Relaxed surfaces of La3Cu3Bi4 (I-43d)

Miller indices refer to the conventional cell with roughly a = 10.1 Å. A slab's termination, or an adsorbate's site, needn't be the most stable one. Unless it was free, the lattice is the bulk crystal's, which may come from another functional.

A (211) slab (24 Bi, 18 Cu and 18 La atoms), relaxed in r2SCAN with the first 20 atoms held:
60
Lattice="8.7324 0 0 0 14.26 0 0 0 27.1041" pbc="T T F"
Bi 2.445 8.27 11.936
Bi 6.811 13.12 11.936
La 8.005 9.804 12.08
La 3.639 11.586 12.08
La 5.094 1.782 12.595
La 0.728 5.347 12.595
Cu 5.094 8.912 12.595
Cu 0.728 12.477 12.595
Cu 2.183 2.674 13.109
Cu 6.549 4.456 13.109
Bi 2.445 0 13.912
Bi 6.811 7.13 13.912
Bi 8.267 2.425 13.995
Bi 3.901 4.705 13.995
Cu 0.728 8.021 14.139
Cu 5.094 13.369 14.139
Bi 1.397 10.695 14.653
Bi 5.763 10.695 14.653
La 3.639 8.021 15.168
La 8.005 13.369 15.168
Bi 8.177 1.215 7.672
Bi 3.811 5.915 7.672
La 5.038 2.826 8.174
La 0.672 4.304 8.174
Cu 1.995 1.629 8.569
Cu 6.361 5.501 8.569
La 2.402 8.801 8.71
La 6.768 12.589 8.71
Cu 8.105 9.774 9.148
Cu 3.738 11.616 9.148
Bi 8.321 7.142 9.466
Bi 3.955 14.248 9.466
Bi 5.444 9.582 9.643
Bi 1.078 11.807 9.643
Cu 6.576 0.957 10.012
Cu 2.21 6.173 10.012
Bi 2.819 3.533 10.573
Bi 7.186 3.597 10.573
La 0.692 0.891 11.101
La 5.059 6.238 11.101
Bi 5.368 1.118 15.979
Bi 1.001 6.012 15.979
La 2.208 2.704 16.213
La 6.574 4.426 16.213
Cu 8.121 1.787 16.701
Cu 3.754 5.343 16.701
La 7.91 8.982 16.672
La 3.544 12.408 16.672
Cu 4.976 9.781 17.409
Cu 0.61 11.609 17.409
Cu 3.486 1.035 18.114
Cu 7.852 6.095 18.114
Bi 5.336 7.184 18.147
Bi 0.97 14.206 18.147
Bi 2.318 9.566 18.151
Bi 6.684 11.824 18.151
Bi 4.314 3.573 18.846
Bi 8.68 3.557 18.846
La 6.559 0.988 19
La 2.193 6.142 19

A (110) slab (16 Bi, 12 Cu and 12 La atoms), relaxed in r2SCAN:
40
Lattice="8.7324 0 0 -2.9108 8.233 0 0 0 29.9" pbc="T T F"
Bi 5.363 3.615 7.886
Bi 0.989 1.407 8.754
Cu -0.86 3.407 8.814
La 2.203 4.472 8.886
Cu 3.653 1.958 9.397
La -2.164 6.239 9.631
Bi 1.065 7.549 10.041
La 6.485 1.595 10.576
Cu 3.57 6.65 10.675
Bi 4.339 4.096 11.402
Bi -0.053 4.155 11.378
La 2.211 1.563 12.189
Cu -0.69 6.716 12.253
Bi 5.395 7.616 12.49
Cu -0.706 2.076 13.179
La 2.159 6.142 13.205
Bi 5.358 1.415 13.81
La 6.546 4.65 14.033
Cu 3.636 3.618 14.063
Bi -0.471 7.505 14.949
Bi 0.984 3.389 14.951
Cu 2.18 7.735 15.837
La 8.001 0.534 15.867
Bi 3.902 5.532 16.09
La 3.615 2.026 16.695
Cu -2.161 6.192 16.721
Bi 6.851 3.499 17.41
Cu 0.766 2.6 17.647
La 0.755 5.68 17.711
Bi 1.403 0.039 18.522
Bi 2.884 8.213 18.498
Cu 5.025 2.533 19.225
La 5.029 5.712 19.323
Bi 2.52 3.433 19.859
La -0.708 2.123 20.269
Cu 2.197 6.074 20.503
La 3.658 0.356 21.014
Bi -0.467 5.523 21.146
Cu -2.316 7.524 21.086
Bi 3.908 7.732 22.014

A (211) slab (24 Bi, 18 Cu and 18 La atoms), relaxed in r2SCAN with the first 24 atoms held:
60
Lattice="8.7324 0 0 0 14.26 0 0 0 27.4749" pbc="T T F"
Cu 3.639 8.021 11.422
Cu 8.005 13.369 11.422
Bi 4.307 10.695 11.936
Bi 8.674 10.695 11.936
La 6.549 8.021 12.451
La 2.183 13.369 12.451
Bi 8.267 1.14 13.336
Bi 3.901 5.99 13.336
La 5.094 2.674 13.48
La 0.728 4.456 13.48
Cu 2.183 1.782 13.995
Cu 6.549 5.347 13.995
La 2.183 8.912 13.995
La 6.549 12.477 13.995
Cu 8.005 9.804 14.509
Cu 3.639 11.586 14.509
Bi 3.901 0 15.311
Bi 8.267 7.13 15.311
Bi 5.356 9.555 15.395
Bi 0.99 11.835 15.395
Cu 6.549 0.891 15.538
Cu 2.183 6.239 15.538
Bi 2.852 3.565 16.053
Bi 7.218 3.565 16.053
Bi 5.739 3.341 7.846
Bi 1.373 3.789 7.846
La 3.39 1.184 8.454
La 7.756 5.946 8.454
Bi 5.341 8.286 9.103
Bi 0.975 13.104 9.103
La 2.162 9.967 9.51
La 6.528 11.423 9.51
La 8.115 1.814 9.82
La 3.749 5.316 9.82
Cu 7.993 8.829 9.812
Cu 3.627 12.561 9.812
Cu 5.129 2.669 10.415
Cu 0.763 4.461 10.415
Bi 5.395 0.003 11.06
Bi 1.029 7.127 11.06
Bi 2.458 2.48 11.335
Bi 6.824 4.65 11.335
La 0.714 0.936 16.606
La 5.08 6.194 16.606
La 8.015 9.803 17.501
La 3.648 11.587 17.501
Bi 2.503 8.334 17.578
Bi 6.87 13.056 17.578
La 5.027 1.857 18.043
La 0.661 5.273 18.043
Cu 5.193 8.706 18.07
Cu 0.827 12.684 18.07
Cu 2.033 2.5 18.882
Cu 6.399 4.63 18.882
Cu 0.519 7.894 19.29
Cu 4.885 13.496 19.29
Bi 8.093 2.54 19.4
Bi 3.727 4.59 19.4
Bi 6.724 7.257 19.703
Bi 2.357 14.133 19.703

A (310) slab (32 Bi, 24 Cu and 24 La atoms), relaxed in r2SCAN with the first 32 atoms held:
80
Lattice="10.0833 0 0 -5.0417 15.9431 0 0 0 28.1073" pbc="T T F"
La -2.521 8.37 12.204
La 0 12.356 12.204
Bi 0.806 2.169 12.316
Bi 4.235 7.462 12.38
Bi 1.715 15.433 12.38
La 1.26 5.58 12.603
Cu 6.302 5.58 12.603
Bi 4.235 3.699 12.826
Bi -3.327 11.67 12.826
Bi 0.806 8.991 12.89
La 7.562 2.79 13.002
La 5.042 14.747 13.002
Cu 5.042 1.196 13.799
Cu 2.521 13.153 13.799
Bi -1.715 14.923 13.91
Cu -1.26 10.363 14.197
La 3.781 10.363 14.197
Bi -1.715 5.803 14.484
Cu 0 3.587 14.596
Cu 2.521 7.573 14.596
La 2.521 1.993 15.393
La 5.042 5.979 15.393
Bi 0.806 11.735 15.504
Bi 9.277 1.084 15.569
Bi 6.756 9.056 15.569
Cu -3.781 15.146 15.792
La 1.26 15.146 15.792
Bi 1.715 5.293 16.014
Bi 4.235 13.264 16.014
Bi 5.848 2.614 16.079
La 0 8.37 16.19
La -2.521 12.356 16.19
Bi 3.286 2.654 8.102
La -1.505 7.177 8.096
Cu 7.646 4.367 8.226
Cu 3.69 7.147 8.269
Cu 4.856 0.456 8.44
Bi 5.707 8.691 8.813
Bi 1.545 5.867 9.047
Bi -0.811 13.806 8.989
La 0.085 2.773 9.071
La 2.47 14.738 9.309
Bi 6.865 1.987 9.411
Bi -0.702 10.03 9.407
La -3.573 11.93 9.481
Cu 1.115 11.976 9.605
Bi -4.31 15.312 9.618
La 5.118 4.989 9.775
La 2.457 9.084 10.058
Cu 2.53 3.606 10.575
Cu -0.03 7.577 10.631
Bi 8.37 5.367 10.818
La 3.732 0.817 10.974
Cu 8.855 0.789 11.027
Bi 3.387 12.097 11.152
Cu 5.101 9.91 11.345
Cu -2.497 13.981 11.328
Cu 5.072 10.798 16.968
Cu 7.571 6.76 17.083
Bi 3.352 8.672 17.19
Cu 3.82 4.022 17.383
La 8.775 3.992 17.403
Bi -1.698 15.275 17.615
Cu 7.619 1.167 17.768
Cu -0.016 13.198 17.805
La 2.482 11.743 18.433
La 4.974 15.46 18.598
Bi 5.768 5.454 18.77
Cu 1.031 8.888 18.765
La 6.57 8.954 18.921
Bi 1.77 2.883 18.983
Bi -0.754 10.868 18.968
La 2.482 6.09 19.091
Bi 1.649 14.916 19.2
La 5.224 2.009 19.273
Bi 5.735 12.09 19.275
Bi -0.806 6.972 19.377
Cu 2.568 0.576 19.705
Cu -0.219 4.417 19.965
Bi 8.417 2.114 20.231

A (100) slab (24 Bi, 18 Cu and 18 La atoms), relaxed in r2SCAN with the first 26 atoms held:
60
Lattice="10.0833 0 0 0 10.0833 0 0 0 30.765" pbc="T T F"
Bi 1.715 6.756 12.408
Bi 8.369 8.369 12.408
Cu 0 2.521 12.862
La 5.042 7.562 12.862
Bi 4.235 0.806 13.316
Bi 5.848 4.235 13.316
La 7.562 1.26 14.122
La 2.521 3.781 14.122
Cu 7.562 6.302 14.122
Cu 2.521 8.823 14.122
Bi 0.806 0.806 14.928
Bi 9.277 4.235 14.928
Cu 5.042 2.521 15.382
La 0 7.562 15.382
Bi 3.327 6.756 15.837
Bi 6.756 8.369 15.837
La 3.781 0 16.643
Cu 8.823 0 16.643
Cu 1.26 5.042 16.643
La 6.302 5.042 16.643
Bi 6.756 1.715 17.449
Bi 3.327 3.327 17.449
La 0 2.521 17.903
Cu 5.042 7.562 17.903
Bi 9.277 5.848 18.357
Bi 0.806 9.277 18.357
La 0 2.521 8.24
Bi 9.337 5.802 8.21
Bi 0.746 9.323 8.21
La 2.534 6.595 9.149
La 7.549 8.53 9.149
Cu 2.441 1.115 9.275
Cu 7.643 3.926 9.275
Bi 5.703 5.705 9.634
Bi 4.38 9.42 9.634
Cu 0 7.562 10.303
La 5.042 2.521 10.558
Bi 8.272 1.667 10.742
Bi 1.811 3.374 10.742
Cu 3.808 5.119 11.575
La 8.817 5.055 11.621
Cu 6.275 10.006 11.575
La 1.266 10.07 11.621
Cu 2.506 1.244 19.161
Cu 7.578 3.798 19.161
La 2.521 6.305 19.184
La 7.563 8.82 19.184
Bi 5.902 5.827 20.032
Bi 4.181 9.298 20.032
La 5.042 2.521 20.208
Cu 0 7.562 20.396
Bi 8.135 1.755 21.024
Bi 1.948 3.287 21.024
Cu 3.721 5.288 21.51
Cu 6.362 9.837 21.51
La 8.923 5.192 21.631
La 1.16 9.933 21.631
Cu 0 2.521 22.464
Bi 1.678 6.771 22.466
Bi 8.405 8.354 22.466

A (321) slab (32 Bi, 24 Cu and 24 La atoms), relaxed in r2SCAN with the first 32 atoms held:
80
Lattice="8.7324 0 0 -2.9108 21.7825 0 0 0 26.4195" pbc="T T F"
La 5.094 0.389 11.525
La 6.549 5.835 11.525
Bi -0.059 8.557 11.525
Bi 4.307 8.557 11.525
Cu -0.728 11.28 11.525
Bi 5.356 12.198 11.471
Cu 0.728 16.726 11.525
La 0.728 2.139 11.862
Cu -0.728 21.199 11.862
Bi 3.901 3.672 12.011
Bi 2.445 14.564 12.011
Bi -1.921 16.803 12.442
Cu 6.549 2.917 12.536
La 2.183 11.086 12.536
Bi 0.99 19.2 12.818
La 2.183 6.418 13.21
Cu 3.639 20.032 13.21
Bi -0.466 12.913 13.789
Cu -0.728 7.196 13.883
La 6.549 9.919 13.883
Bi 2.852 0.778 14.22
Bi 7.218 0.778 14.22
Cu 2.183 3.501 14.22
Bi -0.466 4.419 14.166
Cu 3.639 8.946 14.22
La 5.094 14.392 14.22
La -2.183 19.838 14.22
Cu 2.183 13.42 14.557
La 0.728 16.142 14.557
Bi 5.356 6.784 14.706
Bi 3.901 17.675 14.706
Bi 0.99 9.024 15.137
La 8.021 0.008 8.244
Bi 5.302 6.735 8.28
Bi 2.451 19.944 8.395
Cu 5.151 0.811 8.7
La 3.828 3.748 8.728
Bi 5.609 16.223 8.675
Bi 1.248 16.303 8.833
Cu 4.923 18.836 8.922
Cu 0.813 2.712 8.996
La 2.266 8.381 8.985
La 3.38 13.711 8.994
Bi 2.479 0.577 9.052
Cu -0.907 7.054 9.234
Bi 0.878 11.435 9.213
La 6.423 9.819 9.302
Bi 6.87 2.784 9.575
Bi 1.052 5.279 9.737
Cu 3.677 10.803 9.651
La -0.575 18.8 9.757
Cu 3.662 6.085 10.51
La -0.672 14.202 10.569
Cu 5.13 14.999 11.126
La 3.638 17.679 11.207
Bi 5.419 20.621 11.158
Cu -2.094 16.866 15.238
La 5.08 3.189 15.282
Bi 3.861 11.398 15.61
La 2.12 20.473 15.866
Cu 6.433 12.225 16.04
La 0.622 1.991 16.503
Bi 2.495 5.183 16.602
La -0.744 6.577 16.819
La 0.641 12.174 16.81
Cu 2.061 17.37 16.753
Cu -0.862 21.037 16.77
Bi -0.45 18.401 16.995
La 3.717 8.37 17.104
Bi -1.778 14.719 17.054
Bi 2.68 14.76 17.091
Cu 5.175 5.404 17.173
Cu 6.392 1.163 17.292
Bi 5.22 20.8 17.518
Cu 0.359 9.252 17.625
Bi 3.717 1.162 17.735
Bi 6.638 10.002 17.71
La 5.171 17.399 17.697
Cu 0.525 4.38 18.185
Bi 6.733 3.67 18.489

A (321) slab (32 Bi, 24 Cu and 24 La atoms), relaxed in r2SCAN with the first 32 atoms held:
80
Lattice="8.7324 0 0 -2.9108 21.7825 0 0 0 26.4195" pbc="T T F"
La 5.094 0.389 11.525
La 6.549 5.835 11.525
Bi -0.059 8.557 11.525
Bi 4.307 8.557 11.525
Cu -0.728 11.28 11.525
Bi 5.356 12.198 11.471
Cu 0.728 16.726 11.525
La 0.728 2.139 11.862
Cu -0.728 21.199 11.862
Bi 3.901 3.672 12.011
Bi 2.445 14.564 12.011
Bi -1.921 16.803 12.442
Cu 6.549 2.917 12.536
La 2.183 11.086 12.536
Bi 0.99 19.2 12.818
La 2.183 6.418 13.21
Cu 3.639 20.032 13.21
Bi -0.466 12.913 13.789
Cu -0.728 7.196 13.883
La 6.549 9.919 13.883
Bi 2.852 0.778 14.22
Bi 7.218 0.778 14.22
Cu 2.183 3.501 14.22
Bi -0.466 4.419 14.166
Cu 3.639 8.946 14.22
La 5.094 14.392 14.22
La -2.183 19.838 14.22
Cu 2.183 13.42 14.557
La 0.728 16.142 14.557
Bi 5.356 6.784 14.706
Bi 3.901 17.675 14.706
Bi 0.99 9.024 15.137
La 5.106 21.779 8.247
Bi 5.303 6.734 8.278
Bi 2.437 19.94 8.381
Cu 5.151 0.806 8.699
La 3.828 3.741 8.728
Bi 5.662 16.214 8.692
Bi 1.285 16.304 8.855
Cu 4.901 18.813 8.898
Cu 0.813 2.703 8.997
La 2.248 8.362 8.994
La 3.398 13.753 8.986
Bi 2.478 0.567 9.059
Cu -0.9 7.059 9.23
Bi 0.9 11.435 9.204
La 6.432 9.808 9.305
Bi 6.87 2.781 9.575
Bi 1.049 5.268 9.743
Cu 3.662 10.803 9.696
La -0.586 18.777 9.756
Cu 3.662 6.082 10.506
La -0.671 14.21 10.553
Cu 5.131 14.999 11.136
La 3.636 17.676 11.2
Bi 5.418 20.617 11.159
Cu -2.094 16.866 15.237
La 5.082 3.201 15.276
Bi 3.866 11.398 15.605
La 2.12 20.456 15.863
Cu 6.433 12.223 16.038
La 0.615 1.994 16.499
Bi 2.496 5.179 16.593
La -0.744 6.606 16.829
La 0.65 12.14 16.808
Cu 2.054 17.36 16.76
Cu -0.863 21.038 16.765
Bi -1.765 14.717 17.044
Bi -0.462 18.396 16.999
La 3.708 8.383 17.116
Bi 2.693 14.747 17.082
Cu 5.176 5.413 17.171
Cu 6.396 1.164 17.255
Bi 5.223 20.794 17.514
Bi 3.724 1.158 17.717
Cu 0.438 9.234 17.674
Bi 6.669 9.966 17.658
La 5.153 17.37 17.697
Cu 0.523 4.386 18.172
Bi 6.734 3.666 18.476

A (411) slab (40 Bi, 30 Cu and 30 La atoms), relaxed in r2SCAN with the first 35 atoms held:
100
Lattice="14.26 0 0 -7.13 15.125 0 0 0 27.6063" pbc="T T F"
Cu 1.782 1.26 11.682
La 8.912 1.26 11.682
Cu 0.891 5.882 11.979
La -4.456 13.444 11.979
Bi 7.13 4.167 12.228
Cu 11.586 0 12.573
La 6.239 7.562 12.573
Bi 11.835 2.79 12.704
Bi 3.565 5.378 12.656
Bi 8.27 10.352 12.704
Cu -1.782 12.184 12.87
La 5.347 12.184 12.87
Cu 6.239 1.681 13.167
La -2.674 9.243 13.167
Bi 7.13 15.091 13.417
Bi 3.565 1.177 13.845
La 0.891 3.361 13.762
Cu 2.674 10.924 13.762
Bi -1.14 6.151 13.893
Bi 2.425 13.713 13.893
La 1.782 7.983 14.059
Cu 8.912 7.983 14.059
La 9.804 5.042 14.356
Cu 8.021 12.604 14.356
Bi 0 10.89 14.605
Cu 4.456 6.722 14.95
La -0.891 14.285 14.95
Bi -3.565 12.101 15.033
Bi 8.27 1.949 15.081
Bi 4.705 9.512 15.081
Cu -1.782 3.781 15.247
La 5.347 3.781 15.247
La 11.586 0.84 15.544
Cu -0.891 8.403 15.544
Bi 7.13 6.688 15.793
Bi 1.23 12.02 7.882
Bi 4.673 4.468 7.982
Cu 4.537 1.72 8.141
Bi 7.189 1.488 8.421
La -1.664 13.852 8.389
Cu 5.289 13.715 8.459
La 4.23 10.957 8.665
Cu -0.995 3.392 8.846
Bi 10.707 2.97 8.899
La 7.835 4.702 8.95
Bi 2.34 0.274 8.967
Bi 6.004 7.855 9.047
Cu -4.435 12.698 9.233
Cu 1.539 9.808 9.359
La 2.832 6.664 9.636
La 8.847 9.576 9.586
Cu 0.94 14.278 9.56
Bi 7.194 12.416 9.667
Bi -2.429 11.115 10.2
La 13.403 0.799 10.252
Bi 1.207 3.695 10.29
Bi 3.472 13.857 10.315
Cu -2.636 8.427 10.415
Cu 5.372 5.473 10.468
La -1.775 5.381 10.736
La 4.465 2.512 10.771
Bi -0.011 8.229 10.817
Cu 6.199 10.026 10.804
Cu 9.792 4.137 11.302
Bi 9.563 6.908 11.42
La 0.883 11.794 11.387
Bi 3.539 9.549 11.51
Bi -1.115 14.541 11.548
Cu 2.686 2.483 16.108
La 7.975 10.088 16.098
Bi 2.46 5.282 16.182
Bi 6.047 12.863 16.244
Bi -3.51 7.983 16.376
La -5.291 14.695 16.362
Cu 1.815 14.68 16.527
La 2.646 11.786 16.617
Cu 8.049 4.215 16.72
Bi 0.104 2.444 17.191
La -0.729 5.814 17.273
Cu -2.618 13.506 17.289
Bi 4.622 1.064 17.545
Bi 10.672 3.761 17.541
La -1.783 10.698 17.481
Bi 0.979 8.685 17.706
Cu 5.245 10.547 17.692
Cu 13.222 0.023 17.823
La 4.373 7.498 17.944
Bi -0.073 13.497 18.264
La 7.841 1.639 18.362
Cu 9.473 9.682 18.418
La 8.76 6.469 18.568
Bi 6.149 4.564 18.788
Bi 3.591 14.727 18.795
La 3.018 3.548 18.87
Cu 1.074 11.131 18.872
Bi -4.395 12.27 18.895
Cu 1.867 6.303 18.999
Bi 6.982 9.202 19.378
La 6.696 12.451 19.439
Bi 3.57 11.652 19.751
